Relaxed structures: Immm Nb3B4(001) on I4/mcm Mo5Si3(110)

10 cells of Nb3B4(001) on 3 of Mo5Si3(110), with [1-30] along [1-13]; the film is strained by +1.2% and −4.7% in the plane and +1.0% along its normal. The learned potential PET-MAD placed the film on the substrate, for up to three pairs of terminations. DFT then relaxed up to 6 Å on each side of the interface, with the rest of the substrate held and the rest of the film rigid, and the same atoms of each slab alone.

The interface (80 B, 60 Mo, 60 Nb and 36 Si atoms), relaxed in r2SCAN+rVV10:
236
Lattice="7.338 6.8119 0 -7.338 6.8119 0 0 0 40.32" pbc="T T F"
Si -6.12 6.814 6.764
Si -3.673 6.816 6.757
Si -1.228 6.814 6.764
Si 1.219 6.816 6.757
Si 3.664 6.814 6.764
Si 6.111 6.816 6.757
Si 0.001 3.407 7.779
Mo -2.448 4.755 7.792
Mo 2.444 4.755 7.792
Mo -4.89 8.877 7.792
Mo 0.002 8.877 7.792
Mo 4.894 8.877 7.792
Si -2.445 10.219 7.779
Si 2.447 10.219 7.779
Mo -0.002 11.567 7.792
Mo -0.003 1.036 8.769
Mo -4.891 5.777 8.771
Mo 0.001 5.777 8.771
Mo 4.893 5.777 8.771
Mo -2.449 7.848 8.769
Mo 2.443 7.848 8.769
Mo -1.223 3.405 10.166
Mo 1.218 3.407 10.165
Mo 3.669 3.405 10.166
Si -2.444 5.706 10.152
Si 2.448 5.706 10.152
Si -4.896 7.92 10.152
Si -0.004 7.92 10.152
Si 4.888 7.92 10.152
Mo -1.228 10.219 10.165
Mo 1.223 10.217 10.166
Mo 3.664 10.219 10.165
Si 0.002 12.518 10.152
Mo 0 1.003 11.517
Mo -4.891 5.81 11.517
Mo 0.001 5.81 11.517
Mo 4.893 5.81 11.517
Mo -2.446 7.815 11.517
Mo 2.446 7.815 11.517
Si 0 3.406 12.425
Si -2.446 10.218 12.425
Si 2.446 10.218 12.425
Mo -2.446 4.764 12.55
Mo 2.446 4.764 12.55
Mo -4.892 8.86 12.55
Mo 0 8.86 12.55
Mo 4.892 8.86 12.55
Mo 0 11.576 12.55
Si -6.115 6.812 13.552
Si -3.669 6.812 13.552
Si -1.223 6.812 13.552
Si 1.223 6.812 13.552
Si 3.669 6.812 13.552
Si 6.115 6.812 13.552
Mo -4.897 4.765 14.488
Mo -2.441 8.858 14.489
Mo -0.022 2.061 14.578
Mo 0.023 4.75 14.579
Mo 4.863 4.797 14.584
Mo 2.476 8.827 14.584
Si 0 10.217 14.589
Si -2.435 3.389 14.705
Si 2.436 3.422 14.705
Mo -2.43 5.779 15.56
Mo -4.907 7.843 15.56
Mo 0.025 7.819 15.608
Mo -0.025 12.614 15.608
Mo 2.455 5.824 15.662
Mo 4.883 7.799 15.662
Si -4.802 5.72 16.766
Si -2.537 7.901 16.766
Mo -1.243 10.184 16.776
Mo 1.244 10.249 16.776
Si 0.063 1.119 16.949
Si -0.061 5.69 16.95
Mo -1.236 3.401 17.037
Mo 1.236 3.409 17.036
Mo -3.654 3.453 17.001
Si 4.898 5.664 17.039
Si 2.441 7.958 17.039
Mo -3.683 10.169 17.002
Mo -2.4 5.958 18.344
Mo -4.936 7.662 18.345
Mo 2.587 5.714 18.379
Mo 4.752 7.907 18.377
Mo 0.182 7.722 18.46
Mo -0.18 12.711 18.459
Si 0.001 10.217 18.884
Mo -5.179 5.026 19.021
Mo -2.156 8.593 19.021
Mo -0.294 1.864 19.322
Mo 0.295 4.943 19.325
Si 2.317 3.083 19.443
Si -2.318 3.723 19.444
Mo 2.448 9.216 19.358
Mo -2.448 11.214 19.357
Nb -1.5 6.166 21.162
Nb 5.878 6.189 21.171
Nb -5.84 7.448 21.162
Nb 1.459 7.425 21.171
Nb -4.295 4.734 21.325
Nb 2.884 4.828 21.289
Nb 4.454 8.785 21.288
Nb -3.045 8.88 21.324
Nb -0.001 10.212 21.291
Nb -0.001 3.4 21.379
B 2.219 9.496 22.037
B -2.22 10.929 22.037
B -0.708 1.335 22.101
B 0.706 5.466 22.1
B -0.753 8.174 22.101
B 0.752 12.251 22.101
B 2.16 2.722 22.169
B -2.161 4.079 22.168
B -3.67 6.806 22.163
B 3.668 6.807 22.152
B -1.474 2.7 23.044
B 1.473 4.101 23.044
B -2.898 5.457 23.033
B 4.421 5.457 22.987
B -7.314 6.798 22.958
B -0.025 6.815 22.958
B -4.441 8.156 23.033
B 2.916 8.156 22.987
B -1.489 9.542 22.983
B 1.488 10.883 22.983
Nb 0.73 2.026 23.949
Nb 3.656 3.408 23.93
Nb -0.731 4.775 23.948
Nb -5.146 6.121 23.941
Nb -2.193 7.491 23.941
Nb 0.734 8.844 23.915
Nb 3.681 10.204 23.93
Nb -0.736 11.581 23.915
Nb 2.193 6.135 23.951
Nb 5.143 7.478 23.952
B -1.466 9.538 24.849
B 1.465 10.886 24.849
B -1.466 2.717 24.87
B 1.465 4.083 24.87
B -2.933 5.441 24.866
B 4.406 5.443 24.855
B -0.001 6.813 24.855
B -4.406 8.172 24.866
B 2.931 8.17 24.855
B 0 13.612 24.855
B -0.73 1.352 25.814
B 2.203 2.72 25.81
B -2.204 4.08 25.81
B 0.728 5.448 25.814
B -3.67 6.806 25.809
B 3.668 6.806 25.801
B -0.729 8.173 25.801
B 2.2 9.529 25.8
B -2.201 10.896 25.8
B 0.728 12.251 25.801
Nb -0.001 3.4 26.585
Nb -4.403 4.763 26.585
Nb 2.935 4.763 26.585
Nb -1.468 6.125 26.585
Nb 5.87 6.125 26.585
Nb -5.871 7.487 26.585
Nb 1.467 7.487 26.585
Nb -2.936 8.85 26.585
Nb 4.402 8.85 26.585
Nb -0.001 10.212 26.585
Nb -0.735 1.357 28.422
Nb 2.2 2.72 28.422
Nb -2.203 4.082 28.422
Nb 0.732 5.445 28.422
Nb -3.67 6.807 28.422
Nb 3.668 6.807 28.422
Nb -0.735 8.169 28.422
Nb 2.2 9.532 28.422
Nb -2.203 10.894 28.422
Nb 0.732 12.257 28.422
B -0.001 3.401 29.175
B -4.404 4.764 29.175
B 2.934 4.764 29.175
B -1.469 6.126 29.175
B 5.869 6.126 29.175
B -5.871 7.488 29.175
B 1.467 7.488 29.175
B -2.936 8.851 29.175
B 4.402 8.851 29.175
B -0.001 10.213 29.175
B 0.731 2.039 30.126
B -0.736 4.764 30.126
B -5.139 6.127 30.126
B 2.199 6.127 30.126
B -2.204 7.489 30.126
B 5.134 7.489 30.126
B 0.731 8.851 30.126
B -3.671 10.214 30.126
B 3.667 10.214 30.126
B -0.736 11.576 30.126
Nb -1.468 2.721 31.035
Nb 1.467 4.083 31.035
Nb -2.936 5.446 31.035
Nb 4.402 5.446 31.035
Nb -0.001 6.808 31.035
Nb -4.403 8.171 31.035
Nb 2.935 8.171 31.035
Nb -1.468 9.533 31.035
Nb 1.467 10.895 31.035
Nb -0.001 13.62 31.035
B 0.732 2.04 31.95
B -0.736 4.764 31.95
B -5.139 6.127 31.95
B 2.199 6.127 31.95
B -2.204 7.489 31.95
B 5.135 7.489 31.95
B 0.732 8.852 31.95
B -3.671 10.214 31.95
B 3.667 10.214 31.95
B -0.736 11.576 31.95
B -0.003 3.401 32.885
B -4.405 4.763 32.885
B 2.933 4.763 32.885
B -1.47 6.125 32.885
B 5.868 6.125 32.885
B -5.873 7.488 32.885
B 1.465 7.488 32.885
B -2.938 8.85 32.885
B 4.4 8.85 32.885
B -0.003 10.213 32.885
Nb -0.735 1.358 33.617
Nb 2.2 2.72 33.617
Nb -2.202 4.082 33.617
Nb 0.733 5.445 33.617
Nb -3.67 6.807 33.617
Nb 3.668 6.807 33.617
Nb -0.735 8.17 33.617
Nb 2.2 9.532 33.617
Nb -2.202 10.894 33.617
Nb 0.733 12.257 33.617

The strained slab of Immm Nb3B4(001) alone (80 B and 60 Nb atoms), relaxed in r2SCAN+rVV10:
140
Lattice="7.338 6.8119 0 -7.338 6.8119 0 0 0 25.6" pbc="T T F"
Nb 0.69 1.694 6.641
Nb -2.245 3.056 6.641
Nb 2.158 4.419 6.641
Nb -0.778 5.781 6.641
Nb -3.712 7.144 6.641
Nb 3.625 7.144 6.641
Nb 0.691 8.506 6.641
Nb -2.245 9.868 6.641
Nb 2.158 11.23 6.641
Nb -0.777 12.593 6.641
B -0.044 3.737 7.386
B -2.979 5.1 7.386
B 4.359 5.1 7.386
B -5.914 6.462 7.386
B 1.424 6.462 7.386
B -1.511 7.825 7.386
B 5.827 7.825 7.386
B -4.446 9.187 7.386
B 2.892 9.187 7.386
B -0.044 10.55 7.386
B -0.777 2.375 8.28
B -3.713 3.738 8.28
B 3.625 3.738 8.28
B 0.69 5.1 8.28
B -2.245 6.462 8.28
B 5.093 6.462 8.28
B -5.18 7.825 8.28
B 2.158 7.825 8.28
B -0.777 9.187 8.28
B 0.69 11.912 8.28
Nb -0.043 0.332 9.232
Nb 1.424 3.056 9.232
Nb -1.511 4.419 9.232
Nb -4.446 5.781 9.232
Nb 2.892 5.781 9.232
Nb -0.044 7.144 9.232
Nb -2.979 8.506 9.232
Nb 4.359 8.506 9.232
Nb 1.424 9.868 9.232
Nb -1.511 11.231 9.232
B -0.777 2.375 10.153
B -3.712 3.737 10.153
B 3.625 3.737 10.153
B 0.69 5.1 10.153
B -2.245 6.462 10.153
B 5.093 6.462 10.153
B -5.18 7.825 10.153
B 2.158 7.825 10.153
B -0.777 9.187 10.153
B 0.69 11.912 10.153
B -0.043 3.737 11.094
B -2.979 5.1 11.094
B 4.359 5.1 11.094
B -5.914 6.462 11.094
B 1.424 6.462 11.094
B -1.511 7.825 11.094
B 5.827 7.825 11.094
B -4.446 9.187 11.094
B 2.892 9.187 11.094
B -0.043 10.549 11.094
Nb 0.69 1.694 11.881
Nb -2.245 3.056 11.881
Nb 2.158 4.419 11.881
Nb -0.777 5.781 11.881
Nb -3.712 7.143 11.881
Nb 3.625 7.143 11.881
Nb 0.69 8.506 11.881
Nb -2.245 9.868 11.881
Nb 2.158 11.23 11.881
Nb -0.777 12.593 11.881
Nb -0.043 3.738 13.718
Nb -2.978 5.101 13.718
Nb 4.36 5.101 13.718
Nb -5.913 6.463 13.718
Nb 1.425 6.463 13.718
Nb -1.51 7.825 13.718
Nb 5.828 7.826 13.718
Nb -4.445 9.188 13.718
Nb 2.893 9.188 13.718
Nb -0.043 10.55 13.718
B 0.691 1.695 14.471
B -2.244 3.057 14.471
B 2.158 4.42 14.471
B -0.777 5.782 14.471
B -3.712 7.145 14.471
B 3.626 7.144 14.471
B 0.691 8.507 14.471
B -2.245 9.869 14.471
B 2.158 11.232 14.471
B -0.777 12.594 14.471
B -0.042 0.333 15.423
B 1.426 3.058 15.423
B -1.509 4.42 15.423
B -4.444 5.783 15.423
B 2.893 5.783 15.423
B -0.042 7.145 15.423
B -2.977 8.508 15.423
B 4.361 8.508 15.423
B 1.426 9.87 15.423
B -1.509 11.232 15.423
Nb -0.777 2.377 16.332
Nb -3.712 3.74 16.332
Nb 3.625 3.74 16.332
Nb 0.69 5.102 16.332
Nb -2.245 6.464 16.332
Nb 5.093 6.464 16.332
Nb -5.18 7.827 16.332
Nb 2.158 7.827 16.332
Nb -0.777 9.189 16.332
Nb 0.69 11.914 16.332
B -0.042 0.333 17.246
B 1.426 3.058 17.246
B -1.51 4.42 17.246
B -4.445 5.783 17.246
B 2.893 5.783 17.246
B -0.042 7.145 17.246
B -2.977 8.508 17.246
B 4.361 8.508 17.246
B 1.426 9.87 17.246
B -1.51 11.232 17.246
B 0.692 1.694 18.181
B -2.243 3.057 18.181
B 2.16 4.419 18.181
B -0.775 5.782 18.181
B -3.71 7.144 18.181
B 3.627 7.144 18.181
B 0.692 8.506 18.181
B -2.243 9.869 18.181
B 2.16 11.231 18.181
B -0.775 12.593 18.181
Nb -0.043 3.739 18.913
Nb -2.978 5.101 18.913
Nb 4.36 5.101 18.913
Nb -5.913 6.463 18.913
Nb 1.424 6.463 18.913
Nb -1.511 7.826 18.913
Nb 5.827 7.826 18.913
Nb -4.446 9.188 18.913
Nb 2.892 9.188 18.913
Nb -0.043 10.55 18.913

The interface (80 B, 60 Mo, 60 Nb and 36 Si atoms), relaxed in r2SCAN+rVV10:
236
Lattice="7.338 6.8119 0 -7.338 6.8119 0 0 0 40.32" pbc="T T F"
Si -3.673 6.812 6.67
Si 1.219 6.812 6.67
Si 6.111 6.812 6.67
Si 0.01 3.402 7.556
Mo -2.47 4.764 7.622
Mo 2.422 4.764 7.622
Mo -4.865 8.863 7.618
Mo 0.027 8.863 7.618
Mo 4.919 8.863 7.618
Si -2.437 10.214 7.556
Si 2.455 10.214 7.556
Mo -0.024 11.575 7.622
Mo 0.1 1.019 8.533
Mo -4.989 5.789 8.538
Mo -0.097 5.789 8.538
Mo 4.795 5.789 8.538
Mo -2.346 7.831 8.533
Mo 2.546 7.831 8.533
Mo -3.679 3.414 9.925
Mo -1.212 3.398 9.921
Mo 1.213 3.414 9.925
Si -2.475 5.704 9.931
Si 2.417 5.704 9.931
Si -4.863 7.923 9.93
Si 0.028 7.923 9.93
Si 4.92 7.923 9.93
Mo -3.659 10.21 9.921
Mo -1.233 10.226 9.925
Mo 1.234 10.21 9.921
Si -0.029 12.516 9.931
Mo -0.001 1.002 11.271
Mo -4.891 5.812 11.271
Mo 0.001 5.812 11.271
Mo 4.893 5.812 11.271
Mo -2.447 7.814 11.271
Mo 2.445 7.814 11.271
Si 0 3.406 12.188
Si -2.446 10.218 12.188
Si 2.446 10.218 12.188
Mo -2.446 4.764 12.313
Mo 2.446 4.764 12.313
Mo -4.892 8.86 12.313
Mo 0 8.86 12.313
Mo 4.892 8.86 12.313
Mo 0 11.576 12.313
Si -6.115 6.812 13.315
Si -3.669 6.812 13.315
Si -1.223 6.812 13.315
Si 1.223 6.812 13.315
Si 3.669 6.812 13.315
Si 6.115 6.812 13.315
Mo 0 2.048 14.317
Mo -4.892 4.764 14.317
Mo 0 4.764 14.317
Mo 4.892 4.764 14.317
Mo -2.446 8.86 14.317
Mo 2.446 8.86 14.317
Si -2.445 3.385 14.4
Si 2.399 3.418 14.431
Si 0.017 10.204 14.475
Mo -4.898 7.816 15.339
Mo -0.006 12.608 15.344
Mo -2.413 5.786 15.372
Mo 2.434 5.825 15.378
Mo 0.026 7.792 15.377
Mo 4.874 7.785 15.403
Si -0.007 1.083 16.645
Mo -1.238 3.363 16.637
Si -4.855 5.703 16.637
Si -2.458 7.913 16.63
Mo 3.671 10.205 16.634
Mo 1.211 3.379 16.747
Mo 3.628 3.425 16.661
Si 4.89 5.67 16.748
Si -0.005 5.682 16.769
Si 2.494 7.937 16.782
Mo -1.22 10.222 16.756
Mo 1.208 10.242 16.801
Mo -4.885 7.784 18.048
Mo 2.462 5.763 18.12
Mo -2.363 5.889 18.125
Mo 0.06 7.929 18.07
Mo -0.033 12.592 18.057
Mo 4.831 7.733 18.197
Mo -2.605 8.999 18.808
Si -2.445 3.414 18.863
Mo -4.715 4.8 18.911
Mo -0.167 1.827 18.962
Si 2.338 3.271 19.096
Mo -0.045 4.5 19.088
Mo 4.786 4.785 19.13
Mo 2.459 8.988 19.193
Si -0.063 10.313 19.266
Si -6.009 6.63 20.009
Si 1.242 6.584 20.019
Si -1.376 7.476 20.056
Nb 3.598 7.137 21.247
Nb -2.214 3.059 21.329
Nb -3.688 7.131 21.28
Nb -0.797 12.638 21.282
Nb 0.758 1.842 21.428
Nb 2.178 4.468 21.383
Nb 0.643 8.575 21.431
Nb -2.2 9.864 21.387
Nb 2.094 11.223 21.422
Nb -0.77 5.693 21.539
B -3.003 5.103 22.245
B 4.358 5.129 22.152
B -5.921 6.509 22.217
B 1.425 6.496 22.241
B 5.839 7.85 22.205
B -4.392 9.195 22.233
B 2.909 9.19 22.179
B -0.013 3.745 22.327
B -1.514 7.818 22.271
B -0.076 10.605 22.267
B -0.778 2.39 23.129
B -3.714 3.737 23.088
B 3.647 3.762 23.091
B -2.28 6.469 23.146
B 5.08 6.491 23.051
B -5.146 7.849 23.11
B 2.182 7.849 23.079
B 0.658 11.957 23.12
B 0.737 5.115 23.171
B -0.786 9.211 23.165
Nb -0.051 0.357 24.035
Nb -4.452 5.797 24.048
Nb 2.917 5.81 24.035
Nb 4.363 8.518 24.028
Nb -1.524 11.267 24.032
Nb 1.456 3.072 24.079
Nb -1.522 4.431 24.074
Nb -0.036 7.165 24.063
Nb -2.971 8.523 24.057
Nb 1.425 9.888 24.052
B -0.773 2.389 24.978
B -3.715 3.752 24.967
B 3.636 3.761 24.967
B 0.703 5.121 24.99
B -2.25 6.479 24.981
B 5.097 6.487 24.963
B -5.174 7.838 24.969
B 2.17 7.844 24.967
B -0.781 9.213 24.983
B 0.686 11.935 24.97
B -0.039 3.756 25.929
B -2.984 5.117 25.922
B 4.363 5.122 25.913
B -5.915 6.482 25.915
B 1.44 6.483 25.919
B -1.509 7.843 25.929
B 5.825 7.842 25.91
B -4.438 9.205 25.925
B 2.897 9.205 25.91
B -0.045 10.574 25.912
Nb 0.694 1.713 26.699
Nb -2.242 3.076 26.699
Nb 2.161 4.438 26.699
Nb -0.774 5.801 26.699
Nb -3.709 7.163 26.699
Nb 3.629 7.163 26.699
Nb 0.693 8.525 26.699
Nb -2.242 9.888 26.699
Nb 2.161 11.25 26.699
Nb -0.774 12.612 26.699
Nb -0.039 3.758 28.536
Nb -2.974 5.12 28.536
Nb 4.364 5.12 28.536
Nb -5.91 6.483 28.536
Nb 1.428 6.483 28.536
Nb -1.507 7.845 28.536
Nb 5.831 7.845 28.536
Nb -4.442 9.207 28.536
Nb 2.896 9.207 28.536
Nb -0.039 10.57 28.536
B 0.694 1.715 29.289
B -2.241 3.077 29.289
B 2.162 4.439 29.289
B -0.774 5.802 29.289
B -3.709 7.164 29.289
B 3.629 7.164 29.289
B 0.694 8.526 29.289
B -2.241 9.889 29.289
B 2.162 11.251 29.289
B -0.774 12.614 29.289
B -0.039 0.353 30.241
B 1.429 3.078 30.241
B -1.506 4.44 30.241
B -4.441 5.802 30.241
B 2.897 5.802 30.241
B -0.038 7.165 30.241
B -2.974 8.527 30.241
B 4.364 8.527 30.241
B 1.429 9.889 30.241
B -1.506 11.252 30.241
Nb -0.774 2.397 31.15
Nb -3.709 3.759 31.15
Nb 3.629 3.759 31.15
Nb 0.694 5.122 31.15
Nb -2.242 6.484 31.15
Nb 5.096 6.484 31.15
Nb -5.177 7.846 31.15
Nb 2.161 7.846 31.15
Nb -0.774 9.209 31.15
Nb 0.694 11.933 31.15
B -0.039 0.353 32.064
B 1.429 3.078 32.064
B -1.506 4.44 32.064
B -4.441 5.802 32.064
B 2.897 5.802 32.064
B -0.039 7.165 32.064
B -2.974 8.527 32.064
B 4.364 8.527 32.064
B 1.429 9.89 32.064
B -1.506 11.252 32.064
B 0.696 1.714 32.999
B -2.24 3.076 32.999
B 2.163 4.439 32.999
B -0.772 5.801 32.999
B -3.707 7.163 32.999
B 3.631 7.163 32.999
B 0.696 8.526 32.999
B -2.24 9.888 32.999
B 2.163 11.251 32.999
B -0.772 12.613 32.999
Nb -0.04 3.758 33.731
Nb -2.975 5.12 33.731
Nb 4.363 5.121 33.731
Nb -5.91 6.483 33.731
Nb 1.428 6.483 33.731
Nb -1.507 7.845 33.731
Nb 5.831 7.845 33.731
Nb -4.442 9.208 33.731
Nb 2.895 9.208 33.731
Nb -0.04 10.57 33.731

The interface (80 B, 60 Mo, 60 Nb and 36 Si atoms), relaxed in r2SCAN+rVV10:
236
Lattice="7.338 6.8119 0 -7.338 6.8119 0 0 0 40.32" pbc="T T F"
Si 0.003 3.407 6.818
Si -2.443 10.219 6.818
Si 2.449 10.219 6.818
Mo -2.442 4.646 7.024
Mo 2.45 4.646 7.024
Mo -4.891 8.995 7.023
Mo 0.001 8.995 7.023
Mo 4.893 8.995 7.023
Mo 0.004 11.458 7.024
Mo 0.003 1.058 7.882
Mo -4.889 5.76 7.882
Mo 0.003 5.76 7.882
Mo 4.895 5.76 7.882
Mo -2.443 7.87 7.882
Mo 2.449 7.87 7.882
Mo -1.21 3.406 9.23
Mo 1.21 3.409 9.229
Si -2.446 5.714 9.235
Si 2.446 5.714 9.235
Si -4.895 7.914 9.234
Si -0.003 7.914 9.234
Si 4.889 7.914 9.234
Mo -3.656 10.218 9.23
Mo -1.236 10.221 9.229
Mo 1.236 10.218 9.23
Mo 3.656 10.221 9.229
Si 0 12.526 9.235
Mo 0.001 1.009 10.568
Mo -4.89 5.806 10.567
Mo 0.002 5.806 10.567
Mo 4.894 5.806 10.567
Mo -2.445 7.821 10.568
Mo 2.447 7.821 10.568
Si -0.001 3.407 11.52
Si -2.447 10.219 11.52
Si 2.445 10.219 11.52
Mo -2.444 4.763 11.611
Mo 2.448 4.763 11.611
Mo -4.891 8.863 11.61
Mo 0.001 8.863 11.61
Mo 4.893 8.863 11.61
Mo 0.002 11.575 11.611
Si -6.115 6.812 12.617
Si -3.669 6.812 12.617
Si -1.223 6.812 12.617
Si 1.223 6.812 12.617
Si 3.669 6.812 12.617
Si 6.115 6.812 12.617
Mo 0 2.048 13.619
Mo -4.892 4.764 13.619
Mo 0 4.764 13.619
Mo 4.892 4.764 13.619
Mo -2.446 8.86 13.619
Mo 2.446 8.86 13.619
Si -2.446 3.406 13.744
Si 2.446 3.406 13.744
Si 0 10.218 13.744
Mo 2.433 5.811 14.638
Mo 0.005 7.807 14.635
Mo 4.905 7.813 14.638
Mo -0.005 12.629 14.636
Mo -2.431 5.809 14.652
Mo -4.907 7.815 14.651
Si 0.004 1.142 16.039
Mo -3.641 3.399 16.021
Mo 3.64 3.413 16.021
Si -4.871 5.682 15.986
Si -0.005 5.67 16.039
Si 4.87 5.696 16.001
Si -2.468 7.942 15.986
Si 2.468 7.928 16.001
Mo -1.209 10.216 16.04
Mo 1.209 10.219 16.04
Mo -1.23 3.398 16.09
Mo 1.23 3.413 16.09
Mo 2.417 5.732 17.337
Mo -2.397 5.779 17.34
Mo -4.941 7.843 17.341
Mo 0.008 7.885 17.268
Mo 4.92 7.891 17.337
Mo -0.008 12.55 17.268
Mo -4.841 4.67 18.329
Mo -2.499 8.951 18.33
Mo 4.856 4.672 18.376
Mo 2.481 8.95 18.376
Mo 0.01 2.077 18.528
Mo -0.01 4.733 18.527
Si -2.409 3.443 18.558
Si 2.408 3.368 18.558
Si -0.001 10.216 18.573
Si -3.67 6.81 19.196
Si 3.668 6.811 19.186
Si -6.066 6.572 19.328
Si 6.086 6.721 19.256
Si 1.251 6.901 19.256
Si -1.273 7.048 19.327
Nb -1.466 9.523 21.028
Nb 1.462 10.904 21.028
Nb -1.424 2.711 21.11
Nb 1.418 4.091 21.111
Nb -2.884 5.387 21.125
Nb -4.46 8.228 21.126
Nb 4.484 5.47 21.212
Nb 2.848 8.145 21.214
Nb -0.01 0.069 21.387
Nb 0.005 6.733 21.387
B -3.645 10.222 22.018
B 3.64 10.204 22.018
B 0.757 2.082 22.093
B -0.762 4.72 22.092
B -5.12 6.133 22.064
B 2.214 6.095 22.096
B -2.223 7.481 22.064
B 5.119 7.519 22.097
B 0.721 8.856 22.054
B -0.726 11.57 22.054
B -0.003 3.401 22.934
B 2.939 4.748 22.912
B -4.419 4.76 22.883
B -2.924 8.854 22.883
B 4.394 8.867 22.912
B -0.003 10.213 22.886
B -1.515 6.104 22.973
B 5.858 6.123 22.988
B -5.828 7.51 22.974
B 1.474 7.491 22.988
Nb -0.743 1.372 23.898
Nb 2.217 2.732 23.869
Nb -2.222 4.071 23.869
Nb 0.737 5.43 23.897
Nb -3.671 6.807 23.86
Nb 3.666 6.807 23.878
Nb -0.754 8.174 23.876
Nb 2.191 9.542 23.863
Nb -2.196 10.884 23.863
Nb 0.748 12.252 23.876
B -0.003 3.401 24.807
B -4.402 4.765 24.786
B 2.941 4.763 24.797
B -1.482 6.12 24.801
B 5.867 6.123 24.807
B -5.861 7.494 24.801
B 1.466 7.491 24.807
B -2.941 8.849 24.786
B 4.392 8.851 24.797
B -0.003 10.213 24.791
B 0.734 2.041 25.747
B -0.74 4.761 25.747
B -5.133 6.125 25.742
B 2.204 6.125 25.747
B -2.21 7.489 25.742
B 5.129 7.49 25.747
B 0.729 8.854 25.742
B -3.668 10.213 25.741
B 3.663 10.213 25.741
B -0.734 11.572 25.742
Nb -1.47 2.72 26.524
Nb 1.465 4.082 26.524
Nb -2.938 5.445 26.524
Nb 4.4 5.444 26.524
Nb -0.003 6.807 26.524
Nb -4.405 8.169 26.524
Nb 2.933 8.169 26.524
Nb -1.47 9.532 26.524
Nb 1.465 10.894 26.524
Nb -0.003 13.619 26.524
Nb 0.73 2.039 28.361
Nb 3.665 3.402 28.361
Nb -0.737 4.764 28.361
Nb -5.14 6.127 28.361
Nb 2.198 6.127 28.361
Nb -2.205 7.489 28.361
Nb 5.133 7.489 28.361
Nb 0.73 8.851 28.361
Nb 3.665 10.214 28.361
Nb -0.737 11.576 28.361
B -1.471 2.721 29.114
B 1.465 4.083 29.114
B -2.938 5.446 29.114
B 4.4 5.446 29.114
B -0.003 6.808 29.114
B 7.335 6.808 29.114
B -4.406 8.17 29.114
B 2.932 8.17 29.114
B -1.471 9.533 29.114
B 1.465 10.895 29.114
B -0.738 1.359 30.065
B 2.197 2.722 30.065
B -2.206 4.084 30.065
B 0.729 5.446 30.065
B -3.673 6.809 30.065
B 3.665 6.809 30.065
B -0.738 8.171 30.065
B 2.197 9.534 30.065
B -2.206 10.896 30.065
B 0.729 12.258 30.065
Nb -0.003 3.403 30.974
Nb -4.405 4.766 30.974
Nb 2.933 4.766 30.974
Nb -1.47 6.128 30.974
Nb 5.868 6.128 30.974
Nb -5.873 7.49 30.974
Nb 1.465 7.49 30.974
Nb -2.938 8.853 30.974
Nb 4.4 8.853 30.974
Nb -0.003 10.215 30.974
B -0.738 1.359 31.889
B 2.197 2.722 31.889
B -2.206 4.084 31.889
B 0.73 5.447 31.889
B -3.673 6.809 31.889
B 3.665 6.809 31.889
B -0.738 8.171 31.889
B 2.197 9.534 31.889
B -2.206 10.896 31.889
B 0.73 12.258 31.889
B -1.472 2.72 32.824
B 1.463 4.083 32.824
B -2.94 5.445 32.824
B 4.398 5.445 32.824
B -0.005 6.807 32.824
B 7.333 6.807 32.824
B -4.407 8.17 32.824
B 2.93 8.17 32.824
B -1.472 9.532 32.824
B 1.463 10.895 32.824
Nb 0.731 2.04 33.556
Nb 3.666 3.402 33.556
Nb -0.737 4.764 33.556
Nb -5.14 6.127 33.556
Nb 2.198 6.127 33.556
Nb -2.204 7.489 33.556
Nb 5.133 7.489 33.556
Nb 0.731 8.852 33.556
Nb 3.666 10.214 33.556
Nb -0.737 11.576 33.556
